Relaxed surfaces of CaHg2Pd9 (Fmmm)

Miller indices refer to the conventional cell with roughly a = 17.2 Å, b = 5.7 Å, c = 8.0 Å. A slab's termination, or an adsorbate's site, needn't be the most stable one. Unless it was free, the lattice is the bulk crystal's, which may come from another functional.

A (011) slab (5 Ca, 10 Hg and 45 Pd atoms), relaxed in r2SCAN:
60
Lattice="4.8931 0 0 0 17.321 0 0 0 24.3302" pbc="T T F"
Ca 0.234 8.66 7.142
Hg 0.21 2.842 7.43
Hg 0.21 14.479 7.43
Pd 2.632 1.44 7.519
Pd 2.632 15.881 7.519
Pd 0.123 0 7.57
Pd 2.677 4.311 7.575
Pd 0.235 5.666 7.603
Pd 2.688 7.113 7.593
Pd 2.688 10.208 7.593
Pd 0.235 11.655 7.603
Pd 2.677 13.01 7.575
Ca 1.882 0 9.817
Pd 4.328 1.492 9.837
Pd 1.877 2.942 9.834
Pd 4.379 7.239 9.79
Pd 1.886 8.66 9.755
Pd 4.379 10.082 9.79
Pd 1.877 14.379 9.834
Pd 4.328 15.829 9.837
Pd 4.338 4.325 9.872
Hg 1.904 5.797 9.891
Hg 1.904 11.524 9.891
Pd 4.338 12.996 9.872
Pd 3.571 0 12.165
Pd 1.124 1.469 12.165
Hg 3.571 2.851 12.165
Pd 1.124 4.316 12.165
Pd 3.571 5.735 12.165
Pd 1.124 7.216 12.165
Ca 3.571 8.66 12.165
Pd 1.124 10.105 12.165
Pd 3.571 11.586 12.165
Pd 1.124 13.005 12.165
Hg 3.571 14.47 12.165
Pd 1.124 15.852 12.165
Hg 0.345 5.797 14.439
Hg 0.345 11.524 14.439
Ca 0.366 0 14.513
Pd 2.814 1.492 14.493
Pd 0.371 2.942 14.496
Pd 2.804 4.325 14.458
Pd 2.763 7.239 14.54
Pd 2.763 10.082 14.54
Pd 2.804 12.996 14.458
Pd 0.371 14.379 14.496
Pd 2.814 15.829 14.493
Pd 0.363 8.66 14.575
Pd 2.014 5.666 16.727
Pd 4.454 7.113 16.737
Pd 4.454 10.208 16.737
Pd 2.014 11.655 16.727
Pd 2.125 0 16.76
Pd 4.51 1.44 16.811
Pd 4.465 4.311 16.755
Pd 4.465 13.01 16.755
Pd 4.51 15.881 16.811
Hg 2.039 2.842 16.901
Hg 2.039 14.479 16.901
Ca 2.014 8.66 17.188

A (301) slab (5 Ca, 10 Hg and 45 Pd atoms), relaxed in r2SCAN:
60
Lattice="5.756 0 0 0 14.6949 0 0 0 24.4644" pbc="T T F"
Ca 2.878 3.267 7.197
Hg 2.878 8.113 7.476
Hg 2.878 13.021 7.48
Pd 1.425 0.759 7.598
Pd 4.331 0.759 7.598
Pd 1.433 10.567 7.627
Pd 4.323 10.567 7.627
Pd 0 12.965 7.568
Pd 0 3.202 7.684
Pd 1.398 5.721 7.666
Pd 4.358 5.721 7.666
Pd 0 8.154 7.691
Ca 0 0.03 9.889
Pd 2.878 0 9.888
Pd 1.49 2.493 9.869
Pd 4.266 2.493 9.869
Hg 0 4.888 9.937
Pd 2.878 4.94 9.887
Pd 1.449 7.365 9.946
Pd 4.307 7.365 9.946
Hg 0 9.829 9.95
Pd 2.878 9.763 9.869
Pd 1.451 12.257 9.879
Pd 4.305 12.257 9.879
Pd 0 1.748 12.234
Hg 2.878 1.702 12.189
Pd 1.461 4.151 12.232
Pd 4.295 4.151 12.232
Pd 0 6.553 12.23
Pd 1.444 9.028 12.228
Pd 4.312 9.028 12.228
Pd 0 11.498 12.232
Ca 2.878 11.498 12.232
Pd 1.444 13.968 12.237
Pd 4.312 13.968 12.237
Hg 2.878 6.599 12.275
Pd 1.449 0.936 14.519
Pd 4.307 0.936 14.519
Hg 0 3.413 14.528
Hg 0 13.167 14.514
Pd 2.878 3.361 14.577
Pd 1.49 5.808 14.596
Pd 4.266 5.808 14.596
Ca 0 8.271 14.575
Pd 2.878 8.301 14.576
Pd 1.451 10.738 14.585
Pd 4.305 10.738 14.585
Pd 2.878 13.233 14.596
Pd 0 0.147 16.773
Pd 1.398 2.58 16.799
Pd 4.358 2.58 16.799
Pd 0 5.099 16.78
Pd 1.433 12.428 16.837
Pd 4.323 12.428 16.837
Pd 1.425 7.542 16.867
Pd 4.331 7.542 16.867
Pd 0 10.031 16.896
Hg 2.878 0.188 16.988
Hg 2.878 9.975 16.984
Ca 2.878 5.034 17.267

A (111) slab (6 Ca, 12 Hg and 54 Pd atoms), relaxed in r2SCAN:
72
Lattice="9.1262 0 0 1.8152 9.6164 0 0 0 28.5067" pbc="T T F"
Ca 0.048 0.003 7.469
Pd 1.992 2.049 8.077
Pd 2.883 6.871 8.066
Pd 3.75 4.203 8.42
Pd 4.627 9.016 8.404
Pd 4.593 1.543 8.723
Pd 5.499 6.372 8.714
Hg 6.443 3.703 8.909
Hg 7.353 8.501 8.916
Pd 7.287 1.067 9.341
Pd 8.214 5.866 9.34
Pd 9.117 3.221 9.637
Pd 10.027 8.053 9.679
Pd 1.754 5.314 10.012
Pd 0.913 0.537 10.12
Hg 2.702 2.724 10.606
Hg 3.596 7.506 10.586
Pd 3.666 0.054 10.933
Pd 4.563 4.87 10.927
Pd 6.351 7.035 11.244
Pd 5.426 2.234 11.261
Pd 7.278 4.357 11.574
Pd 8.193 9.162 11.595
Ca 8.223 1.715 11.961
Ca 9.134 6.498 11.953
Pd 0.917 3.846 12.386
Pd 1.828 8.656 12.4
Pd 1.878 1.155 12.799
Pd 2.769 5.954 12.764
Pd 4.562 8.128 13.136
Pd 3.658 3.332 13.17
Hg 4.613 0.666 13.51
Hg 5.524 5.473 13.509
Pd 6.386 2.827 13.875
Pd 7.291 7.63 13.871
Pd 7.311 0.154 14.253
Pd 8.219 4.962 14.253
Pd 9.146 2.294 14.636
Pd 10.051 7.098 14.631
Hg 1.787 4.452 14.998
Hg 2.698 9.259 14.997
Pd 3.653 6.593 15.337
Pd 2.749 1.796 15.371
Pd 4.542 3.971 15.743
Pd 5.433 8.769 15.708
Pd 5.483 1.268 16.107
Pd 6.394 6.079 16.12
Ca 8.214 8.21 16.545
Ca 7.303 3.427 16.553
Pd 8.244 0.762 16.912
Pd 9.159 5.567 16.932
Pd 1.884 7.691 17.245
Pd 0.96 2.89 17.263
Pd 1.829 0.254 17.574
Pd 2.748 5.055 17.58
Hg 3.715 2.418 17.921
Hg 4.609 7.201 17.9
Pd 6.398 9.388 18.386
Pd 5.557 4.611 18.494
Pd 6.41 1.872 18.828
Pd 7.32 6.703 18.87
Pd 8.223 4.059 19.167
Pd 9.15 8.857 19.165
Hg 9.084 1.424 19.591
Hg 9.994 6.221 19.598
Pd 1.812 3.552 19.792
Pd 2.718 8.381 19.784
Pd 2.684 0.909 20.103
Pd 3.561 5.721 20.086
Pd 4.428 3.053 20.44
Pd 5.319 7.875 20.429
Ca 5.448 0.305 21.038

A (100) slab (4 Ca, 8 Hg and 36 Pd atoms), relaxed in r2SCAN with the first 28 atoms held:
48
Lattice="5.756 0 0 0 7.9144 0 0 0 32.341" pbc="T T F"
Pd 2.878 0 11.741
Pd 0 3.957 11.741
Hg 0 0 11.842
Hg 2.878 3.957 11.842
Pd 1.439 1.979 13.227
Pd 4.317 1.979 13.227
Pd 1.439 5.936 13.227
Pd 4.317 5.936 13.227
Pd 0 0 14.699
Ca 2.878 0 14.699
Ca 0 3.957 14.699
Pd 2.878 3.957 14.699
Pd 1.439 1.979 16.17
Pd 4.317 1.979 16.17
Pd 1.439 5.936 16.17
Pd 4.317 5.936 16.17
Hg 0 0 17.556
Hg 2.878 3.957 17.556
Pd 2.878 0 17.657
Pd 0 3.957 17.657
Pd 1.439 1.979 19.029
Pd 4.317 1.979 19.029
Pd 1.439 5.936 19.029
Pd 4.317 5.936 19.029
Pd 0 0 20.401
Pd 2.878 3.957 20.401
Hg 2.878 0 20.502
Hg 0 3.957 20.502
Pd 1.439 1.979 7.739
Pd 4.317 1.979 7.739
Hg 0 4.086 8.81
Hg 2.878 7.786 8.81
Pd 0 0.015 9.044
Pd 2.878 3.942 9.044
Pd 1.439 5.936 10.321
Pd 4.317 5.936 10.321
Pd 1.439 1.979 10.423
Pd 4.317 1.979 10.423
Pd 1.439 1.979 21.853
Pd 4.317 1.979 21.853
Pd 1.439 5.936 21.88
Pd 4.317 5.936 21.88
Pd 2.878 0.009 23.25
Pd 0 3.948 23.25
Ca 0 0.322 23.673
Ca 2.878 3.635 23.673
Pd 1.439 5.936 24.553
Pd 4.317 5.936 24.553
